Relaxed structures: Zr8C5N3

In Zr8C5N3, one C atom in 10 (site 2 of 3) was replaced by B or S. All runs used one cell of 32 atoms, in which the atoms and the lattice relaxed.

Zr8C5N3 (R-3m), relaxed in r2SCAN+SOC:
{"group": "R-3m", "cell": {"a": 6.599, "c": 16.163}, "sites": [["C", "3a", 0, 0, 0], ["C", "3b", 0, 0, 0.5], ["C", "9d", 0, 0.5, 0.5], ["N", "9e", 0, 0.5, 0], ["Zr", "6c", 0, 0, 0.2488], ["Zr", "18h", 0.0007, 0.5003, 0.7503]]}

Zr8C5N3 (R-3m), relaxed in HSE06:
{"group": "R-3m", "cell": {"a": 6.568, "c": 16.085}, "sites": [["C", "3a", 0, 0, 0], ["C", "3b", 0, 0, 0.5], ["C", "9d", 0, 0.5, 0.5], ["N", "9e", 0, 0.5, 0], ["Zr", "6c", 0, 0, 0.2489], ["Zr", "18h", 0.0007, 0.5003, 0.7503]]}

B substituting for C (site 2 of 3) in Zr8C5N3 (R-3m), 1 in 10, relaxed in r2SCAN:
{"group": "R-3m", "cell": {"a": 6.614, "c": 32.403}, "sites": [["B", "3b", 0, 0, 0.5], ["C", "3a", 0, 0, 0], ["C", "6c", 0, 0, 0.2506], ["C", "9d", 0, 0.5, 0.5], ["C", "9e", 0, 0.5, 0], ["N", "18h", 0.0017, 0.5009, 0.7495], ["Zr", "6c", 0, 0, 0.1258], ["Zr", "6c", 0, 0, 0.3745], ["Zr", "18h", 0.0002, 0.5001, 0.6252], ["Zr", "18h", 0.0031, 0.5015, 0.8753]]}

B substituting for C (site 2 of 3) in Zr8C5N3 (R-3m), 1 in 10, relaxed in PBEsol:
{"group": "R-3m", "cell": {"a": 6.56, "c": 32.129}, "sites": [["B", "3a", 0, 0, 0], ["C", "3b", 0, 0, 0.5], ["C", "6c", 0, 0, 0.2496], ["C", "9d", 0, 0.5, 0.5], ["C", "9e", 0, 0.5, 0], ["N", "18h", 0.0014, 0.5007, 0.2496], ["Zr", "6c", 0, 0, 0.1254], ["Zr", "6c", 0, 0, 0.3744], ["Zr", "18h", 0.0006, 0.5003, 0.1252], ["Zr", "18h", 0.0035, 0.5018, 0.3755]]}

B substituting for C (site 2 of 3) in Zr8C5N3 (R-3m), 1 in 10, relaxed in r2SCAN+SOC:
{"group": "R-3m", "cell": {"a": 6.614, "c": 32.403}, "sites": [["B", "3a", 0, 0, 0], ["C", "3b", 0, 0, 0.5], ["C", "6c", 0, 0, 0.2494], ["C", "9d", 0, 0.5, 0.5], ["C", "9e", 0, 0.5, 0], ["N", "18h", 0.0018, 0.5009, 0.2495], ["Zr", "6c", 0, 0, 0.1255], ["Zr", "6c", 0, 0, 0.3742], ["Zr", "18h", 0.0002, 0.5001, 0.1252], ["Zr", "18h", 0.0031, 0.5015, 0.3753]]}

B substituting for C (site 2 of 3) in Zr8C5N3 (R-3m), 1 in 10, relaxed in HSE06:
{"group": "R-3m", "cell": {"a": 6.584, "c": 32.244}, "sites": [["B", "3a", 0, 0, 0], ["C", "3b", 0, 0, 0.5], ["C", "6c", 0, 0, 0.2494], ["C", "9d", 0, 0.5, 0.5], ["C", "9e", 0, 0.5, 0], ["N", "18h", 0.0018, 0.5009, 0.2495], ["Zr", "6c", 0, 0, 0.1255], ["Zr", "6c", 0, 0, 0.3742], ["Zr", "18h", 0.0001, 0.5001, 0.1252], ["Zr", "18h", 0.0031, 0.5016, 0.3753]]}

S substituting for C (site 2 of 3) in Zr8C5N3 (R-3m), 1 in 10, relaxed in r2SCAN:
{"group": "R-3m", "cell": {"a": 6.652, "c": 32.552}, "sites": [["C", "3b", 0, 0, 0.5], ["C", "6c", 0, 0, 0.2488], ["C", "9d", 0, 0.5, 0.5], ["C", "9e", 0, 0.5, 0], ["N", "18h", 0.0001, 0.5, 0.7505], ["S", "3a", 0, 0, 0], ["Zr", "6c", 0, 0, 0.1258], ["Zr", "6c", 0, 0, 0.3742], ["Zr", "18h", 0.0011, 0.5005, 0.126], ["Zr", "18h", 0.0181, 0.509, 0.3777]]}

S substituting for C (site 2 of 3) in Zr8C5N3 (R-3m), 1 in 10, relaxed in PBEsol:
{"group": "R-3m", "cell": {"a": 6.597, "c": 32.28}, "sites": [["C", "3a", 0, 0, 0], ["C", "6c", 0, 0, 0.2514], ["C", "9d", 0, 0.5, 0.5], ["C", "9e", 0, 0.5, 0], ["N", "18h", 0.0003, 0.5001, 0.7495], ["S", "3b", 0, 0, 0.5], ["Zr", "6c", 0, 0, 0.1255], ["Zr", "6c", 0, 0, 0.3744], ["Zr", "18h", 0.0013, 0.5007, 0.6259], ["Zr", "18h", 0.0169, 0.5085, 0.8777]]}

S substituting for C (site 2 of 3) in Zr8C5N3 (R-3m), 1 in 10, relaxed in r2SCAN+SOC:
{"group": "R-3m", "cell": {"a": 6.652, "c": 32.548}, "sites": [["C", "3a", 0, 0, 0], ["C", "6c", 0, 0, 0.2513], ["C", "9d", 0, 0.5, 0.5], ["C", "9e", 0, 0.5, 0], ["N", "18h", 0.0001, 0.5, 0.2505], ["S", "3b", 0, 0, 0.5], ["Zr", "6c", 0, 0, 0.1258], ["Zr", "6c", 0, 0, 0.3742], ["Zr", "18h", 0.0011, 0.5005, 0.626], ["Zr", "18h", 0.0181, 0.5091, 0.8777]]}

S substituting for C (site 2 of 3) in Zr8C5N3 (R-3m), 1 in 10, relaxed in HSE06:
{"group": "R-3m", "cell": {"a": 6.619, "c": 32.392}, "sites": [["C", "3b", 0, 0, 0.5], ["C", "6c", 0, 0, 0.2488], ["C", "9d", 0, 0.5, 0.5], ["C", "9e", 0, 0.5, 0], ["N", "18h", 0.0003, 0.5001, 0.7504], ["S", "3a", 0, 0, 0], ["Zr", "6c", 0, 0, 0.1257], ["Zr", "6c", 0, 0, 0.3742], ["Zr", "18h", 0.0012, 0.5006, 0.126], ["Zr", "18h", 0.018, 0.509, 0.3777]]}
